Relaxed surfaces of BTa2Au (Cmcm)

Miller indices refer to the conventional cell with roughly a = 3.3 Å, b = 22.0 Å, c = 3.2 Å. A slab's termination, or an adsorbate's site, needn't be the most stable one. Unless it was free, the lattice is the bulk crystal's, which may come from another functional.

A (010) slab (2 Au, 2 B and 4 Ta atoms), relaxed in RPBE:
8
Lattice="3.2521 0 0 0 3.3834 0 0 0 24.0326" pbc="T T F"
Au 0.813 0 7.291
Ta 2.439 1.692 8.934
Ta 0.813 0 10.768
B 2.439 1.692 11.49
B 0.813 1.692 12.543
Ta 2.439 0 13.265
Ta 0.813 1.692 15.099
Au 2.439 0 16.741

A (010) slab with H added as an adsorbate (8 Au, 8 B, 1 H and 16 Ta atoms), relaxed in RPBE with the first 16 atoms held:
33
Lattice="0 6.7667 0 -6.5043 -3.3834 0 0 0 24.0326" pbc="T T F"
Au -5.691 0 6.041
Au -2.439 0 6.041
Au -5.691 3.383 6.041
Au -2.439 3.383 6.041
Ta -4.065 -1.692 7.684
Ta -4.065 1.692 7.684
Ta -0.813 1.692 7.684
Ta -0.813 5.075 7.684
Ta -5.691 0 9.518
Ta -2.439 0 9.518
Ta -5.691 3.383 9.518
Ta -2.439 3.383 9.518
B -4.065 -1.692 10.24
B -4.065 1.692 10.24
B -0.813 1.692 10.24
B -0.813 5.075 10.24
B -5.677 -1.692 11.302
B -5.691 1.692 11.291
B -2.439 1.692 11.292
B -2.453 5.075 11.302
Ta -4.066 0.015 12.036
Ta -0.812 0 12.001
Ta -4.066 3.369 12.036
Ta -0.812 3.383 12.001
Ta -5.888 1.692 13.809
Ta -2.242 1.692 13.81
Ta -5.692 -1.692 13.867
Ta -2.435 5.075 13.866
Au -4.065 0.242 15.375
Au -4.065 3.142 15.375
H -4.065 -1.692 15.457
Au -0.813 0 15.597
Au -0.813 3.383 15.597

A (010) slab with H added as an adsorbate (8 Au, 8 B, 1 H and 16 Ta atoms), relaxed in RPBE with the first 16 atoms held:
33
Lattice="0 6.7667 0 -6.5043 -3.3834 0 0 0 24.0326" pbc="T T F"
Au -5.691 0 6.041
Au -2.439 0 6.041
Au -5.691 3.383 6.041
Au -2.439 3.383 6.041
Ta -4.065 -1.692 7.684
Ta -4.065 1.692 7.684
Ta -0.813 1.692 7.684
Ta -0.813 5.075 7.684
Ta -5.691 0 9.518
Ta -2.439 0 9.518
Ta -5.691 3.383 9.518
Ta -2.439 3.383 9.518
B -4.065 -1.692 10.24
B -4.065 1.692 10.24
B -0.813 1.692 10.24
B -0.813 5.075 10.24
B -5.692 -1.698 11.303
B -5.692 1.698 11.303
B -2.44 1.692 11.297
B -2.44 5.075 11.297
Ta -4.053 0 11.989
Ta -0.826 3.383 11.989
Ta -0.803 0 12.054
Ta -4.076 3.383 12.055
Ta -5.692 -1.4 13.84
Ta -5.692 1.4 13.84
Ta -2.438 1.691 13.839
Ta -2.438 5.076 13.839
Au -0.678 0 15.274
Au -4.201 3.383 15.268
Au -3.847 0 15.647
Au -1.031 3.383 15.648
H -5.689 3.383 16.34

A (010) slab with H added as an adsorbate (8 Au, 8 B, 1 H and 16 Ta atoms), relaxed in RPBE with the first 16 atoms held:
33
Lattice="0 6.7667 0 -6.5043 -3.3834 0 0 0 24.0326" pbc="T T F"
Au -5.691 0 6.041
Au -2.439 0 6.041
Au -5.691 3.383 6.041
Au -2.439 3.383 6.041
Ta -4.065 -1.692 7.684
Ta -4.065 1.692 7.684
Ta -0.813 1.692 7.684
Ta -0.813 5.075 7.684
Ta -5.691 0 9.518
Ta -2.439 0 9.518
Ta -5.691 3.383 9.518
Ta -2.439 3.383 9.518
B -4.065 -1.692 10.24
B -4.065 1.692 10.24
B -0.813 1.692 10.24
B -0.813 5.075 10.24
B -5.691 -1.695 11.304
B -5.691 1.696 11.298
B -2.44 1.691 11.295
B -2.438 5.075 11.295
Ta -4.053 0.002 11.991
Ta -0.802 0 12.046
Ta -4.076 3.384 12.046
Ta -0.825 3.385 11.991
Ta -5.691 1.391 13.836
Ta -2.45 1.708 13.83
Ta -2.428 5.091 13.83
Ta -5.691 -1.452 13.893
Au -0.73 -0.042 15.263
Au -4.148 3.341 15.263
Au -3.833 0.103 15.646
Au -1.045 3.486 15.646
H -5.691 -2.357 15.838
